Relaxed point defects in La8Ru3Si12 (P-6m2)

Each is one defect in a periodic cell, named by the atoms that it adds and removes. Nearby atoms may have rearranged, and its site needn't be the most stable one. Unless it was free, the lattice is the bulk crystal's, which may come from another functional.

One La vacancy (La23Ru9Si36), relaxed in r2SCAN:
68
Lattice="8.3411 0 -8.6042 -4.1706 7.2236 -8.6042 4.1706 7.2236 8.6042" pbc="T T T"
Si 4.17 4.882 -12.909
Si 2.108 6.034 -12.885
Si 6.232 6.032 -12.885
Si 2.143 8.395 -12.909
Si 6.199 8.394 -12.909
Si 4.172 9.605 -12.885
La 4.171 7.224 -10.765
La 6.275 3.629 -10.746
La 0.005 7.199 -10.746
La 6.231 10.843 -10.746
Ru 4.189 2.397 -8.57
Ru -0.011 4.822 -8.591
Si 4.172 4.791 -8.599
Ru 8.341 4.803 -8.591
Si 2.069 6.009 -8.598
Si 6.273 6.011 -8.598
Si 2.063 8.439 -8.599
Si 6.277 8.441 -8.599
Ru -0.019 9.622 -8.57
Si 4.17 9.651 -8.598
Ru 8.342 9.653 -8.57
Ru 4.182 12.046 -8.591
La 2.075 3.619 -6.458
La 6.282 3.6 -6.464
La -0.023 7.207 -6.464
La 8.34 7.211 -6.458
La 2.097 10.841 -6.458
La 6.253 10.864 -6.464
La 4.171 7.224 -6.429
Si -0.006 2.415 -4.303
Ru -0.023 4.829 -4.346
Ru 8.341 4.789 -4.346
Si 4.167 4.872 -4.299
Si 2.076 6.019 -4.298
Si 6.261 6.012 -4.298
Si 10.423 6.011 -4.303
Si 2.136 8.403 -4.299
Si 6.209 8.396 -4.299
Si 4.175 9.64 -4.298
Ru 4.193 12.053 -4.346
Si 2.095 13.245 -4.303
La 4.171 7.224 -2.157
La 2.06 3.622 -2.132
La 6.285 3.619 -2.141
La -0.008 7.195 -2.141
La 8.345 7.196 -2.132
La 2.107 10.852 -2.132
La 6.235 10.857 -2.141
Si 2.084 1.201 -0.024
Si -0.002 2.41 -0.045
Si 4.171 4.79 0.006
Si 2.066 6.011 0.007
Si 6.273 6.007 0.007
Si 10.425 6.017 -0.045
Si 2.063 8.44 0.006
Si 6.278 8.44 0.006
Si 10.429 8.428 -0.024
Si 4.173 9.653 0.007
Si -0.002 12.042 -0.024
Si 2.088 13.244 -0.045
La 2.066 3.595 2.138
La 4.171 7.224 2.148
La 8.365 7.215 2.138
La 2.081 10.861 2.138
Si 4.175 4.872 4.298
Si 2.131 8.395 4.298
Si 6.205 8.404 4.298
La 4.171 7.224 6.434

One Ru vacancy (La24Ru8Si36), relaxed in r2SCAN:
68
Lattice="8.3411 0 -8.6042 -4.1706 7.2236 -8.6042 4.1706 7.2236 8.6042" pbc="T T T"
La 4.168 7.226 -15.049
Si 4.171 4.872 -12.906
Si 2.12 8.386 -12.91
Si 6.221 8.386 -12.903
Si 4.171 9.56 -12.906
La 4.173 7.226 -10.764
La 6.261 3.613 -10.734
La 0.001 7.202 -10.732
La 6.242 10.844 -10.739
Si 6.232 1.218 -8.604
Ru 4.168 2.41 -8.604
Si 8.339 2.427 -8.601
Ru 0 4.816 -8.604
Si 4.177 4.798 -8.579
Si -2.077 6.015 -8.604
Si 2.077 6.015 -8.604
Si 6.273 6.012 -8.601
Si -2.073 8.442 -8.579
Si 2.073 8.442 -8.63
Si 6.28 8.442 -8.604
Ru 0 9.628 -8.604
Si 4.173 9.65 -8.608
Ru 8.341 4.816 -8.512
La 2.067 3.623 -6.477
La 6.27 3.62 -6.47
La -0.001 7.202 -6.477
La 8.341 7.207 -6.47
La 2.089 10.84 -6.475
La 6.25 10.836 -6.475
La 4.174 7.225 -6.445
Si 0.005 2.418 -4.298
Ru 0 4.816 -4.293
Si 4.152 4.867 -4.299
Si -2.079 6.01 -4.298
Si 2.073 6.019 -4.298
Si 6.193 6.056 -4.302
Si 2.134 8.4 -4.302
Si 6.202 8.418 -4.305
Si 4.165 9.642 -4.306
Ru 4.171 12.039 -4.311
Si 2.097 13.243 -4.306
Si 6.249 13.233 -4.306
La 4.171 7.22 -2.16
La 2.082 3.616 -2.129
La 6.27 3.62 -2.135
La -0.002 7.219 -2.129
La 8.341 7.207 -2.135
La 2.104 10.847 -2.128
La 6.237 10.846 -2.128
Ru 8.341 4.816 -0.092
Si 4.171 4.788 0
Si 2.07 6.008 0.004
Si 6.271 6.008 -0.004
Si 10.409 6.012 -0.004
Si 2.066 8.431 0.026
Si 6.275 8.431 -0.026
Ru 0.003 9.633 0
Si 4.171 9.641 0
Si -0.007 12.021 -0.026
La 2.071 3.62 2.135
La 8.343 7.219 2.129
La 2.104 10.846 2.128
La 4.17 7.22 2.16
Si 4.189 4.867 4.299
Si 2.148 6.056 4.302
Si 2.139 8.418 4.305
Si 6.207 8.4 4.302
La 4.167 7.225 6.445

One Si vacancy (La24Ru9Si35), relaxed in r2SCAN:
68
Lattice="8.3411 0 -8.6042 -4.1706 7.2236 -8.6042 4.1706 7.2236 8.6042" pbc="T T T"
La 4.159 7.224 -15.047
Si 4.147 4.864 -12.91
Si 6.228 6.005 -12.904
Si 2.142 8.401 -12.898
Si 6.231 8.381 -12.907
Si 4.185 9.626 -12.904
La 4.163 7.219 -10.758
La 6.256 3.609 -10.727
La 0.006 7.235 -10.729
La 6.273 10.823 -10.747
Si 6.243 1.211 -8.604
Ru 4.169 2.409 -8.604
Ru -0.016 4.825 -8.604
Si 4.162 4.799 -8.593
Si -2.092 6.024 -8.604
Si 2.078 6.012 -8.62
Si 6.245 6.014 -8.562
Si 6.268 8.433 -8.603
Ru 0 9.632 -8.58
Si 4.181 9.637 -8.63
Ru 4.16 12.036 -8.593
Si 2.068 8.44 -8.541
La 2.067 3.613 -6.471
La 6.292 3.629 -6.465
La -0.035 7.108 -6.498
La 8.345 7.201 -6.474
La 2.172 10.933 -6.512
La 6.237 10.852 -6.489
La 4.153 7.232 -6.436
Si -0.014 2.426 -4.3
Ru -0.009 4.838 -4.306
Ru 8.343 4.815 -4.302
Si 4.161 4.882 -4.299
Si 2.077 5.994 -4.298
Si 6.261 6.017 -4.302
Si 6.193 8.403 -4.305
Si 4.189 9.651 -4.306
Ru 4.146 12.036 -4.298
Si 6.233 13.246 -4.304
La 4.154 7.234 -2.168
La 2.061 3.619 -2.115
La 6.277 3.619 -2.13
La -0.041 7.1 -2.092
La 8.344 7.184 -2.139
La 2.167 10.924 -2.106
La 6.245 10.851 -2.133
Si 2.066 8.436 -0.063
Si 2.099 1.215 0.007
Si 0.002 2.423 0.005
Ru -0.003 4.827 -0.011
Si 4.172 4.803 -0.001
Si 2.086 6.008 0.025
Si 6.255 6.032 -0.042
Si 10.414 6.011 -0.005
Si 6.266 8.443 -0.011
Ru -0.001 9.631 -0.025
Si 4.174 9.642 0.016
Si -0.003 12.022 -0.007
La 2.105 3.603 2.143
La 8.343 7.225 2.123
La 2.078 10.824 2.125
La 4.17 7.233 2.153
Si 4.198 4.861 4.302
Si 2.097 6.01 4.299
Si 6.255 6.051 4.3
Si 2.137 8.391 4.294
Si 6.202 8.424 4.306
La 4.164 7.233 6.442
